Relaxed point defects in Bi3NiGe2Sb3O18 (P321)

Each is one defect in a periodic cell, named by the atoms that it adds and removes. Nearby atoms may have rearranged, and its site needn't be the most stable one. Unless it was free, the lattice is the bulk crystal's, which may come from another functional.

One interstitial Sb atom (Bi9Ge6Ni3O54Sb10, charge +5), loosely relaxed in r2SCAN:
82
Lattice="8.8612 0 -5.0072 -4.4306 7.674 -5.0072 4.4306 7.674 5.0072" pbc="T T T"
Sb 4.434 7.672 -9.967
Ni 4.434 7.672 -7.336
O 5.871 3.145 -6.374
O 4.233 6.131 -6.396
O 5.869 8.267 -6.398
O 3.195 8.61 -6.401
O -0.215 8.691 -6.374
O 7.629 11.187 -6.372
Bi 5.91 5.106 -4.98
Bi 1.468 7.687 -4.984
Bi 5.918 10.236 -4.982
O 8.816 1.49 -3.641
O 4.313 4.101 -3.604
O 7.6 4.178 -3.631
O 1.474 4.482 -3.611
O -0.166 6.679 -3.633
O 8.671 6.703 -3.618
O 3.139 6.844 -3.61
O -3.109 6.961 -3.649
O 5.794 6.975 -3.609
O 4.351 9.209 -3.608
O 7.589 9.357 -3.606
O 1.39 9.557 -3.599
O 3.15 11.832 -3.618
O 5.873 12.159 -3.626
O 7.596 14.56 -3.644
O 5.862 1.839 -3.534
O -1.335 9.345 -3.544
O 8.763 11.831 -3.541
Sb 3.004 5.188 -2.581
Sb 7.299 7.68 -2.583
Sb 2.987 10.158 -2.581
Ge 4.445 2.561 -2.498
Sb 7.382 2.569 -2.505
Ge 0.051 5.109 -2.529
Ge 8.84 5.16 -2.527
Sb -1.461 7.669 -2.511
Ni 4.429 7.678 -2.533
Ge -0.01 10.222 -2.5
Ge 8.854 10.244 -2.5
Ge 4.404 12.751 -2.532
Sb 7.377 12.781 -2.504
O -1.336 5.959 -1.556
O 8.8 3.533 -1.547
O 4.33 6.141 -1.476
O 5.811 8.359 -1.479
O 3.147 8.528 -1.478
O 5.832 13.532 -1.547
O 5.886 3.219 -1.411
O -0.108 3.536 -1.417
O 3.255 3.586 -1.412
O 1.45 5.743 -1.425
O 10.279 5.818 -1.416
O 7.588 6.055 -1.432
O -0.158 8.647 -1.411
O 8.561 8.697 -1.415
O 1.475 10.752 -1.422
O 4.248 11.223 -1.429
O 7.564 11.16 -1.41
O 3.118 13.672 -1.426
O 1.304 0.708 -1.301
O 12.025 8.44 -1.3
O -0.036 13.859 -1.295
Bi 5.899 5.138 -0.053
Bi 1.496 7.673 -0.053
Bi 5.89 10.219 -0.056
Bi 1.696 2.974 -0.012
Bi 9.879 7.671 -0.011
Bi 1.728 12.397 -0.01
O 1.479 4.635 1.399
O 8.545 6.641 1.388
O 3.278 11.746 1.393
O 4.286 4.157 1.491
O 3.197 6.765 1.455
O 5.837 7.057 1.452
O 4.261 9.198 1.457
O 7.546 9.316 1.491
O 1.452 9.543 1.497
Ni 4.433 7.674 2.399
Sb 2.969 5.148 2.584
Sb 7.352 7.674 2.575
Sb 2.97 10.202 2.581

One interstitial Sb atom (Bi9Ge6Ni3O54Sb10, charge +3, atomic moments summing to 1.9 μB), loosely relaxed in r2SCAN:
82
Lattice="8.8612 0 -5.0072 -4.4306 7.674 -5.0072 4.4306 7.674 5.0072" pbc="T T T"
Ni 4.403 7.704 -7.288
O 7.535 5.986 -6.484
O 5.887 3.146 -6.378
O 4.195 6.138 -6.389
O 5.957 8.299 -6.351
O -0.193 8.691 -6.391
O 3.088 8.662 -6.378
O 7.619 11.15 -6.405
Bi 5.886 5.115 -5.008
Bi 1.471 7.677 -5.001
Bi 5.933 10.199 -5.029
Sb 8.867 15.296 -4.966
O 7.52 14.501 -3.752
O -3.074 6.938 -3.693
O 8.788 1.468 -3.633
O 5.839 1.859 -3.56
O 4.274 4.103 -3.618
O 7.587 4.188 -3.627
O 1.447 4.494 -3.584
O -0.174 6.68 -3.584
O 8.693 6.702 -3.602
O 3.144 6.837 -3.596
O 5.81 6.962 -3.592
O 4.368 9.199 -3.599
O -1.317 9.332 -3.568
O 7.598 9.355 -3.626
O 1.415 9.572 -3.648
O 3.158 11.835 -3.615
O 8.779 11.836 -3.566
O 5.864 12.138 -3.616
Sb 2.989 5.182 -2.564
Sb 7.316 7.691 -2.579
Sb 2.99 10.155 -2.589
Ge 4.423 2.568 -2.509
Sb 7.354 2.574 -2.504
Ge 0.034 5.13 -2.481
Ge 8.846 5.148 -2.521
Sb -1.474 7.674 -2.488
Ni 4.438 7.669 -2.526
Ge 0.007 10.204 -2.523
Ge 8.86 10.255 -2.506
Ge 4.417 12.75 -2.531
Sb 7.379 12.796 -2.542
O 5.838 13.523 -1.55
O 5.849 3.267 -1.45
O 8.769 3.531 -1.534
O 4.33 6.129 -1.471
O 5.819 8.356 -1.475
O 3.154 8.523 -1.484
O -0.101 8.636 -1.455
O -0.104 3.543 -1.38
O 3.224 3.571 -1.414
O 1.456 5.752 -1.397
O 10.282 5.802 -1.403
O 7.599 6.064 -1.428
O 8.573 8.71 -1.429
O 1.475 10.741 -1.449
O 4.23 11.225 -1.418
O 7.592 11.184 -1.442
O 3.133 13.677 -1.422
O 1.34 0.692 -1.27
O 12.05 8.434 -1.332
O -0.045 13.75 -1.196
Bi 1.691 2.943 0.005
Bi 5.893 5.15 -0.036
Bi 1.526 7.675 -0.023
Bi 9.889 7.658 -0.016
Bi 5.862 10.228 -0.021
Bi 1.722 12.394 -0.02
O 1.471 4.582 1.436
O 8.568 6.644 1.397
O 3.184 6.708 1.426
O 5.865 7.051 1.433
O 4.264 9.338 1.389
O 4.299 4.149 1.487
O 7.524 9.316 1.5
O 1.46 9.559 1.493
O 3.223 11.84 1.477
Ni 4.448 7.701 2.343
Sb 2.984 5.148 2.589
Sb 7.353 7.671 2.576
Sb 2.996 10.221 2.564

One interstitial Sb atom (Bi9Ge6Ni3O54Sb10, charge +4, atomic moments summing to 1 μB), loosely relaxed in r2SCAN:
82
Lattice="8.8612 0 -5.0072 -4.4306 7.674 -5.0072 4.4306 7.674 5.0072" pbc="T T T"
Sb 4.415 7.64 -9.92
Ni 4.444 7.725 -7.244
O 5.869 3.153 -6.381
O 4.168 6.134 -6.371
O -0.212 8.695 -6.375
O 3.142 8.655 -6.375
O 6.012 8.303 -6.309
Bi 5.875 5.131 -5.011
Bi 1.477 7.674 -4.993
Bi 5.927 10.21 -5.014
O 7.481 14.46 -3.817
O 8.793 1.492 -3.629
O 4.295 4.102 -3.612
O 7.585 4.189 -3.643
O 1.469 4.489 -3.612
O -0.191 6.664 -3.621
O 8.673 6.706 -3.629
O 3.139 6.847 -3.586
O -3.12 6.958 -3.61
O 5.792 6.959 -3.582
O 4.371 9.199 -3.592
O 7.589 9.358 -3.635
O 1.418 9.581 -3.632
O 3.158 11.836 -3.618
O 5.859 12.146 -3.604
O 5.845 1.835 -3.538
O -1.314 9.34 -3.549
O 8.771 11.836 -3.546
Sb 2.998 5.182 -2.57
Sb 7.309 7.692 -2.59
Sb 2.998 10.162 -2.585
Ge 4.43 2.565 -2.504
Sb 7.364 2.58 -2.514
Ge 0.044 5.104 -2.523
Ge 8.839 5.157 -2.546
Sb -1.447 7.676 -2.475
Ni 4.432 7.673 -2.514
Ge 0.017 10.22 -2.522
Ge 8.844 10.25 -2.51
Ge 4.411 12.754 -2.53
Sb 7.37 12.808 -2.53
O 8.792 3.538 -1.567
O 5.824 13.549 -1.553
O -1.331 5.945 -1.535
O 4.318 6.134 -1.453
O 5.821 8.355 -1.47
O 3.156 8.541 -1.467
O -0.064 8.636 -1.453
O 5.866 3.25 -1.433
O -0.099 3.523 -1.414
O 3.231 3.573 -1.416
O 1.445 5.744 -1.426
O 10.282 5.807 -1.425
O 7.604 6.066 -1.437
O 8.56 8.713 -1.437
O 1.486 10.773 -1.439
O -1.217 11.173 -1.383
O 4.244 11.229 -1.419
O 7.553 11.171 -1.434
O 3.118 13.673 -1.417
O 1.301 0.691 -1.276
O 12.025 8.433 -1.287
O -0.018 13.851 -1.312
Bi 5.911 5.144 -0.054
Bi 1.507 7.674 -0.059
Bi 5.901 10.229 -0.067
Bi 1.698 2.959 0
Bi 9.869 7.644 -0.017
Bi 1.746 12.39 -0.007
O 1.483 4.634 1.385
O 8.541 6.639 1.394
O 3.279 11.737 1.4
O 4.294 4.161 1.474
O 3.199 6.768 1.467
O 5.838 7.052 1.465
O 4.27 9.198 1.47
O 7.526 9.316 1.498
O 1.455 9.543 1.494
Ni 4.435 7.669 2.422
Sb 2.974 5.139 2.576
Sb 7.353 7.673 2.581
Sb 2.971 10.193 2.587

One interstitial Sb atom (Bi9Ge6Ni3O54Sb10, charge +2, atomic moments summing to 2.9 μB), loosely relaxed in r2SCAN:
82
Lattice="8.8612 0 -5.0072 -4.4306 7.674 -5.0072 4.4306 7.674 5.0072" pbc="T T T"
Sb 4.424 7.648 -9.914
Ni 4.419 7.685 -7.162
O 7.535 6.003 -6.495
O 4.194 5.975 -6.332
O 6.02 8.336 -6.339
O 3.065 8.748 -6.324
Bi 5.857 5.104 -5.038
Bi 1.495 7.705 -5.03
Bi 5.935 10.199 -5.037
O 8.76 1.571 -3.759
O -3.005 6.951 -3.761
O 4.244 4.102 -3.651
O 7.607 9.309 -3.655
O 1.429 9.597 -3.664
O 7.519 14.498 -3.718
O 5.833 1.864 -3.565
O 7.611 4.193 -3.623
O 1.431 4.484 -3.587
O -0.16 6.681 -3.592
O 8.698 6.691 -3.606
O 3.132 6.853 -3.587
O 5.789 6.945 -3.587
O 4.381 9.199 -3.582
O -1.302 9.351 -3.577
O 3.166 11.846 -3.614
O 8.768 11.807 -3.579
O 5.865 12.158 -3.617
Sb 2.978 5.184 -2.58
Sb 7.308 7.664 -2.589
Sb 2.998 10.164 -2.592
Ge 4.425 2.58 -2.521
Sb 7.368 2.576 -2.526
Ge 0.021 5.138 -2.489
Ge 8.85 5.138 -2.522
Sb -1.464 7.684 -2.517
Ni 4.433 7.667 -2.516
Ge 0.018 10.212 -2.531
Ge 8.847 10.226 -2.526
Ge 4.427 12.756 -2.524
Sb 7.387 12.771 -2.524
O 5.846 3.317 -1.496
O 8.791 3.529 -1.538
O 4.312 6.124 -1.467
O 5.825 8.335 -1.466
O 3.152 8.535 -1.477
O -0.063 8.63 -1.483
O 8.585 8.675 -1.453
O 1.481 10.753 -1.457
O 7.527 11.095 -1.496
O 5.843 13.51 -1.531
O 4.236 1.031 -1.384
O -0.122 3.551 -1.38
O 3.215 3.571 -1.439
O 1.451 5.744 -1.399
O 10.283 5.8 -1.4
O 7.603 6.054 -1.424
O 10.291 10.807 -1.377
O -1.238 11.145 -1.398
O 4.233 11.226 -1.414
O 3.141 13.681 -1.414
O 1.314 0.686 -1.287
O 12.041 8.432 -1.312
O -0.069 13.751 -1.135
Bi 1.647 2.941 0.013
Bi 5.896 5.149 -0.049
Bi 1.518 7.677 -0.037
Bi 9.917 7.654 -0.006
Bi 5.855 10.216 -0.026
Bi 1.705 12.431 -0.008
O 1.497 4.599 1.442
O 8.579 6.656 1.418
O 4.247 9.337 1.396
O 4.314 4.172 1.504
O 3.204 6.727 1.452
O 5.872 7.034 1.453
O 7.527 9.309 1.494
O 1.458 9.544 1.485
O 3.199 11.838 1.495
Ni 4.457 7.698 2.373
Sb 3.002 5.162 2.616
Sb 7.347 7.674 2.59
Sb 2.983 10.206 2.578

One interstitial Ge atom (Bi9Ge7Ni3O54Sb9, charge +4), loosely relaxed in r2SCAN:
82
Lattice="8.8612 0 -5.0072 -4.4306 7.674 -5.0072 4.4306 7.674 5.0072" pbc="T T T"
Ge 4.434 7.67 -9.985
Ni 4.433 7.672 -7.436
O 4.267 6.133 -6.459
O 5.85 8.299 -6.462
O 3.179 8.581 -6.462
O 5.871 3.146 -6.365
O -0.214 8.691 -6.363
O 7.629 11.187 -6.363
Bi 5.894 5.118 -4.993
Bi 1.485 7.693 -4.995
Bi 5.915 10.218 -4.996
O 8.79 1.452 -3.712
O 7.608 4.166 -3.651
O -0.184 6.678 -3.652
O -3.131 7.004 -3.715
O 7.64 14.557 -3.713
O 5.83 1.843 -3.552
O 4.294 4.104 -3.597
O 1.46 4.485 -3.606
O 8.677 6.691 -3.612
O 3.143 6.834 -3.604
O 5.801 6.982 -3.603
O 4.343 9.21 -3.602
O 7.594 9.339 -3.599
O -1.317 9.373 -3.561
O 1.403 9.571 -3.591
O 3.158 11.842 -3.611
O 8.777 11.802 -3.558
O 5.879 12.174 -3.648
Sb 2.988 5.184 -2.559
Sb -1.483 7.684 -2.551
Sb 7.311 7.67 -2.563
Sb 2.992 10.171 -2.56
Sb 7.383 2.544 -2.546
Ge 4.429 2.565 -2.485
Ge 0.026 5.114 -2.533
Ge 8.85 5.135 -2.533
Ni 4.43 7.676 -2.527
Ge 0.001 10.231 -2.487
Ge 8.855 10.229 -2.487
Ge 4.421 12.771 -2.536
Sb 7.398 12.795 -2.546
O 8.798 3.5 -1.563
O -1.364 5.979 -1.571
O 5.862 13.545 -1.564
O 4.323 6.141 -1.466
O 5.815 8.35 -1.469
O 3.153 8.534 -1.467
O 5.895 3.208 -1.43
O -0.118 3.559 -1.405
O 3.24 3.584 -1.39
O 1.427 5.769 -1.438
O 10.266 5.797 -1.405
O 7.581 6.024 -1.445
O -0.171 8.643 -1.429
O 8.569 8.687 -1.391
O 1.481 10.761 -1.397
O 4.281 11.23 -1.443
O 7.567 11.174 -1.43
O 3.143 13.67 -1.412
O 1.287 0.674 -1.254
O 12.061 8.444 -1.254
O -0.057 13.891 -1.252
Bi 1.665 2.927 0.001
Bi 5.899 5.132 -0.038
Bi 1.492 7.677 -0.04
Bi 9.931 7.663 0.001
Bi 5.897 10.22 -0.042
Bi 1.703 12.449 0.003
O 1.495 4.61 1.409
O 8.557 6.666 1.4
O 3.248 11.746 1.405
O 4.319 4.182 1.528
O 3.181 6.786 1.494
O 5.827 7.033 1.493
O 4.288 9.202 1.496
O 7.509 9.328 1.527
O 1.459 9.505 1.535
Ni 4.432 7.673 2.468
Sb 2.977 5.162 2.602
Sb 7.337 7.673 2.596
Sb 2.981 10.189 2.601

One interstitial Ge atom (Bi9Ge7Ni3O54Sb9, charge +2, atomic moments summing to 1.9 μB), loosely relaxed in r2SCAN:
82
Lattice="8.8612 0 -5.0072 -4.4306 7.674 -5.0072 4.4306 7.674 5.0072" pbc="T T T"
Ni 4.392 7.66 -7.388
O 7.49 6.01 -6.523
O 5.864 8.289 -6.458
O 5.881 3.142 -6.367
O 4.263 6.089 -6.439
O -0.197 8.704 -6.385
O 3.078 8.681 -6.377
O 7.604 11.152 -6.386
Bi 5.884 5.115 -5.019
Ge -4.403 7.64 -4.979
Bi 1.5 7.708 -5.033
Bi 5.917 10.186 -5.034
O -3.017 6.978 -3.868
O 8.777 1.438 -3.709
O 5.883 12.15 -3.65
O 7.639 14.54 -3.691
O 5.82 1.868 -3.573
O 4.249 4.112 -3.619
O 7.625 4.162 -3.644
O 1.429 4.49 -3.58
O -0.173 6.68 -3.609
O 8.693 6.687 -3.6
O 3.143 6.837 -3.6
O 5.811 6.974 -3.595
O 4.356 9.21 -3.587
O 7.602 9.325 -3.605
O -1.313 9.371 -3.584
O 1.411 9.58 -3.634
O 3.163 11.846 -3.612
O 8.792 11.794 -3.576
Sb 2.967 5.186 -2.555
Sb -1.515 7.675 -2.579
Sb 7.321 7.667 -2.554
Sb 2.982 10.169 -2.57
Sb 7.41 12.781 -2.56
Sb 7.369 2.544 -2.53
Ge 4.417 2.584 -2.5
Ge 0.003 5.14 -2.496
Ge 8.861 5.125 -2.526
Ni 4.434 7.671 -2.523
Ge 0 10.209 -2.497
Ge 8.864 10.227 -2.488
Ge 4.436 12.767 -2.54
O 5.877 13.514 -1.564
O 5.86 3.287 -1.486
O 8.792 3.505 -1.545
O 4.316 6.134 -1.468
O 5.82 8.34 -1.459
O 3.149 8.525 -1.48
O -0.175 8.625 -1.459
O 7.581 11.162 -1.456
O -0.121 3.574 -1.374
O 3.211 3.58 -1.396
O 1.428 5.779 -1.412
O 10.267 5.796 -1.397
O 7.584 6.021 -1.442
O 8.588 8.677 -1.395
O 1.469 10.719 -1.412
O 4.258 11.229 -1.437
O 3.169 13.681 -1.417
O 1.301 0.668 -1.291
O 12.082 8.455 -1.251
O -0.096 13.791 -1.114
Bi 1.635 2.906 0.015
Bi 5.889 5.15 -0.023
Bi 1.503 7.688 -0.02
Bi 9.981 7.677 -0.002
Bi 5.848 10.218 0.007
Bi 1.69 12.48 -0.008
O 1.508 4.581 1.44
O 8.603 6.673 1.409
O 4.263 9.331 1.404
O 3.183 6.752 1.475
O 5.874 7.013 1.462
O 7.506 9.331 1.52
O 1.462 9.5 1.546
O 3.184 11.832 1.49
O 4.339 4.184 1.551
Ni 4.457 7.688 2.416
Sb 3.001 5.173 2.63
Sb 7.345 7.673 2.583
Sb 3.003 10.197 2.59

One interstitial Ge atom (Bi9Ge7Ni3O54Sb9, charge +3, atomic moments summing to 1 μB), loosely relaxed in r2SCAN:
82
Lattice="8.8612 0 -5.0072 -4.4306 7.674 -5.0072 4.4306 7.674 5.0072" pbc="T T T"
Ge 4.431 7.639 -9.95
Ni 4.407 7.691 -7.389
O 4.234 6.129 -6.451
O 5.869 3.151 -6.362
O 5.949 8.323 -6.406
O 3.106 8.634 -6.426
O -0.209 8.701 -6.363
O 7.636 11.17 -6.377
Bi 5.873 5.137 -5.016
Bi 1.498 7.694 -5.016
Bi 5.924 10.172 -5.037
O -3.104 7 -3.76
O 7.588 14.486 -3.826
O 8.758 1.435 -3.701
O 7.599 4.17 -3.66
O 5.809 1.853 -3.555
O 4.268 4.111 -3.599
O 1.447 4.49 -3.598
O -0.199 6.666 -3.639
O 8.679 6.688 -3.617
O 3.144 6.839 -3.589
O 5.803 6.971 -3.585
O 4.359 9.202 -3.589
O 7.598 9.331 -3.611
O -1.294 9.372 -3.572
O 1.427 9.589 -3.617
O 3.166 11.848 -3.611
O 8.787 11.795 -3.569
O 5.871 12.166 -3.644
Sb 2.974 5.186 -2.551
Sb 7.32 7.672 -2.561
Sb 3.003 10.177 -2.566
Sb 7.398 12.812 -2.587
Sb 7.364 2.549 -2.549
Ge 4.415 2.575 -2.488
Ge 0.012 5.12 -2.524
Ge 8.848 5.128 -2.542
Sb -1.493 7.683 -2.55
Ni 4.433 7.674 -2.512
Ge 0.022 10.225 -2.501
Ge 8.851 10.232 -2.489
Ge 4.436 12.772 -2.54
O 8.786 3.503 -1.571
O 5.869 13.547 -1.571
O 5.87 3.256 -1.453
O -1.366 5.976 -1.549
O 4.312 6.134 -1.451
O 5.823 8.347 -1.458
O 3.157 8.541 -1.463
O -0.112 8.629 -1.467
O 7.563 11.183 -1.452
O -0.116 3.558 -1.399
O 3.211 3.58 -1.387
O 1.42 5.779 -1.432
O 10.266 5.789 -1.414
O 7.583 6.023 -1.449
O 8.569 8.692 -1.398
O 1.492 10.768 -1.409
O 4.286 11.231 -1.437
O 3.157 13.672 -1.415
O 1.29 0.653 -1.234
O 12.081 8.445 -1.233
O -0.054 13.88 -1.241
Bi 1.65 2.893 0.017
Bi 5.904 5.133 -0.04
Bi 9.962 7.65 0.009
Bi 1.485 7.687 -0.05
Bi 5.907 10.235 -0.05
Bi 1.706 12.473 0.011
O 1.503 4.598 1.41
O 8.564 6.678 1.406
O 3.234 11.745 1.425
O 4.326 4.185 1.523
O 3.187 6.786 1.504
O 5.831 7.034 1.5
O 4.294 9.21 1.505
O 7.493 9.332 1.537
O 1.462 9.501 1.545
Ni 4.44 7.674 2.481
Sb 2.987 5.16 2.608
Sb 7.335 7.677 2.607
Sb 2.982 10.179 2.618

O in place of one Ni atom (Bi9Ge6Ni2O55Sb9, charge +2, atomic moments summing to 1.8 μB), loosely relaxed in r2SCAN:
81
Lattice="8.8612 0 -5.0072 -4.4306 7.674 -5.0072 4.4306 7.674 5.0072" pbc="T T T"
O 4.192 7.695 -8.054
O 4.383 11.08 -6.405
O 1.451 5.968 -6.336
O 5.989 8.494 -6.3
O -0.18 8.652 -6.29
O 4.331 5.923 -6.133
O 2.924 8.612 -6.046
Bi 5.92 5.044 -5.026
Bi 6.022 10.187 -5.047
Bi 1.405 7.719 -4.946
O -2.768 7.019 -3.844
O 1.463 9.51 -3.659
O 8.445 1.278 -3.609
O 4.28 4.129 -3.572
O 1.419 4.444 -3.641
O 8.679 6.584 -3.65
O -0.07 6.768 -3.637
O 3.016 6.864 -3.638
O 5.784 6.918 -3.623
O 4.429 9.253 -3.602
O 7.573 9.268 -3.633
O -1.276 9.395 -3.586
O 3.21 11.892 -3.634
O 7.664 14.485 -3.59
O 7.686 3.957 -3.499
O 8.713 11.83 -3.479
O 5.97 12.341 -3.465
O 5.816 1.835 -3.424
Ge -0.011 5.112 -2.558
Sb 2.923 5.16 -2.574
Sb 7.333 7.568 -2.593
Ni 4.421 7.682 -2.576
Sb 3.046 10.233 -2.576
Ge 8.89 5.028 -2.518
Sb -1.561 7.752 -2.51
Ge 0.037 10.228 -2.524
Ge 8.82 10.203 -2.52
Ge 4.448 12.846 -2.5
Ge 4.407 2.588 -2.448
Sb 7.308 2.443 -2.279
Sb 7.481 12.817 -2.279
O -1.31 6.041 -1.564
O -0.163 3.563 -1.46
O 1.401 5.774 -1.475
O 7.576 5.934 -1.475
O 4.255 6.146 -1.51
O 5.822 8.262 -1.5
O 11.952 8.539 -1.457
O -0.08 8.646 -1.491
O 3.182 8.578 -1.505
O 8.641 8.59 -1.477
O 1.507 10.848 -1.525
O 4.357 11.252 -1.456
O 1.369 0.742 -1.44
O 5.789 3.302 -1.356
O 3.085 3.507 -1.411
O 10.27 5.765 -1.414
O 10.258 10.79 -1.394
O 7.506 11.035 -1.408
O -1.209 11.173 -1.383
O 3.138 13.678 -1.407
O -0.107 13.837 -1.413
Bi 1.499 2.617 -0.078
Bi 10.206 7.718 -0.107
Bi 5.869 5.207 0.019
Bi 1.498 7.683 -0.049
Bi 5.867 10.147 -0.01
Bi 1.483 12.789 0.011
O 1.498 4.457 1.445
O 3.151 6.802 1.449
O 4.268 9.224 1.429
O 1.387 9.571 1.409
O 3.144 11.862 1.388
O 4.331 4.146 1.456
O 8.667 6.733 1.454
O 5.82 7.036 1.468
O 7.575 9.335 1.523
Sb 2.994 5.161 2.535
Ni 4.406 7.697 2.512
Sb 2.932 10.206 2.491
Sb 7.329 7.677 2.571

O in place of one Ni atom (Bi9Ge6Ni2O55Sb9, charge +4), loosely relaxed in r2SCAN:
81
Lattice="8.8612 0 -5.0072 -4.4306 7.674 -5.0072 4.4306 7.674 5.0072" pbc="T T T"
O 4.146 7.567 -7.048
O 7.552 5.986 -6.467
O 5.912 3.231 -6.428
O 3.268 8.497 -6.441
O -0.147 8.613 -6.384
O 7.573 11.149 -6.432
O 4.033 6.358 -6.341
O 5.935 8.384 -6.327
Bi 5.953 10.189 -5.018
Bi 5.949 5.13 -4.935
Bi 1.402 7.58 -4.887
O 8.782 1.751 -3.918
O -2.927 6.82 -3.769
O 7.381 14.453 -3.776
O 5.904 1.796 -3.599
O 7.538 4.285 -3.635
O 1.468 4.482 -3.563
O -0.135 6.691 -3.57
O 8.712 6.728 -3.601
O 4.333 9.211 -3.588
O -1.411 9.344 -3.634
O 7.572 9.413 -3.582
O 3.12 11.827 -3.573
O 8.822 11.941 -3.604
O 5.801 12.085 -3.647
O 4.346 4.086 -3.453
O 3.164 6.768 -3.547
O 5.856 6.991 -3.545
O 1.396 9.518 -3.524
Sb 7.488 2.533 -2.684
Sb 7.306 12.885 -2.666
Sb -1.612 7.626 -2.559
Ge 4.501 2.492 -2.452
Ge 0.028 5.122 -2.489
Sb 2.985 5.127 -2.452
Ge 8.867 5.146 -2.546
Ni 4.446 7.661 -2.496
Sb 7.366 7.72 -2.505
Ge -0.032 10.223 -2.504
Sb 2.978 10.176 -2.498
Ge 8.892 10.3 -2.501
Ge 4.379 12.745 -2.505
O 8.779 3.503 -1.555
O 10.31 5.755 -1.512
O -0.207 8.639 -1.51
O 7.637 11.314 -1.5
O 5.806 13.46 -1.497
O 1.406 0.774 -1.367
O 5.998 3.085 -1.447
O -0.07 3.515 -1.424
O 1.433 5.787 -1.4
O 7.619 6.041 -1.437
O 4.338 6.124 -1.407
O 5.834 8.373 -1.432
O 3.146 8.517 -1.448
O 11.964 8.514 -1.444
O 8.646 8.759 -1.418
O 1.445 10.887 -1.384
O 4.295 11.192 -1.418
O 3.08 13.653 -1.372
O -0.052 13.76 -1.391
O 3.139 3.438 -1.329
Bi 1.475 2.601 -0.018
Bi 5.962 5.123 -0.016
Bi 10.28 7.624 -0.047
Bi 1.462 7.7 -0.021
Bi 5.933 10.234 0.001
Bi 1.523 12.801 -0.007
O 1.472 4.441 1.334
O 4.321 4.101 1.429
O 1.417 9.596 1.419
O 3.171 11.855 1.413
O 8.619 6.646 1.454
O 3.189 6.812 1.465
O 5.832 6.993 1.513
O 4.351 9.217 1.458
O 7.604 9.331 1.476
Sb 3.015 5.123 2.481
Sb 7.346 7.69 2.541
Sb 2.966 10.181 2.506
Ni 4.44 7.686 2.552

O in place of one Ni atom (Bi9Ge6Ni2O55Sb9, charge -2), loosely relaxed in r2SCAN:
81
Lattice="8.8612 0 -5.0072 -4.4306 7.674 -5.0072 4.4306 7.674 5.0072" pbc="T T T"
O 4.37 9.235 -8.332
O 4.648 8.064 -7.504
O 5.798 8.366 -6.674
O 7.455 6.018 -6.569
O -0.187 8.66 -6.406
O 7.584 11.202 -6.421
O 4.354 11.347 -6.342
O 4.193 5.923 -6.22
O 3.081 9.046 -5.826
Bi 5.801 5.114 -5.082
Bi 1.613 7.697 -5.027
Bi 5.845 10.255 -4.937
O -2.621 7.081 -4.14
O 7.471 14.248 -3.814
O 8.662 6.648 -3.66
O 4.24 4.095 -3.58
O 1.438 4.44 -3.562
O 5.794 6.978 -3.565
O 7.556 9.299 -3.634
O -1.264 9.399 -3.64
O 3.145 11.773 -3.587
O 5.844 12.011 -3.568
O 7.677 4.066 -3.536
O 0.021 6.677 -3.53
O 3.134 6.814 -3.5
O 1.406 9.481 -3.541
O 8.746 11.775 -3.531
O 5.937 1.818 -3.38
O 4.386 9.214 -3.431
Sb -1.484 7.635 -2.725
Ge 4.432 2.546 -2.491
Ge -0.015 5.109 -2.505
Sb 2.942 5.127 -2.487
Ge 8.89 5.112 -2.543
Sb 7.345 7.652 -2.545
Sb 2.941 10.15 -2.471
Ge -0.021 10.22 -2.483
Ge 8.815 10.202 -2.5
Ge 4.419 12.727 -2.529
Sb 7.425 12.839 -2.513
Ni 4.44 7.643 -2.444
Sb 7.386 2.588 -2.265
O 10.315 5.859 -1.487
O 7.575 6.01 -1.485
O -0.303 8.638 -1.453
O 8.65 8.637 -1.471
O 7.491 11.085 -1.478
O 5.826 13.438 -1.515
O 3.108 13.652 -1.502
O 3.091 3.446 -1.42
O 5.761 3.391 -1.427
O -0.175 3.556 -1.429
O 1.41 5.732 -1.373
O 4.308 6.069 -1.41
O 5.849 8.294 -1.402
O 3.143 8.498 -1.388
O 1.421 10.757 -1.398
O 10.264 10.833 -1.4
O 4.253 11.196 -1.391
Bi 1.494 2.541 -0.054
Bi 5.926 5.176 0.01
Bi 1.427 7.691 -0.021
Bi 5.922 10.212 -0.04
Bi 1.461 12.855 -0.008
Bi 10.422 7.614 0.061
O 4.343 4.141 1.442
O 1.495 4.48 1.41
O 8.678 6.619 1.369
O 3.138 6.826 1.398
O 5.834 7.061 1.391
O 4.272 9.263 1.406
O 7.651 9.296 1.387
O 1.403 9.535 1.445
O 3.14 11.861 1.411
Sb 3.005 5.172 2.489
Ni 4.436 7.725 2.45
Sb 7.381 7.66 2.476
Sb 2.933 10.211 2.5
O 5.845 8.449 3.447
O 4.377 6.171 3.497
O 3.17 8.555 3.567
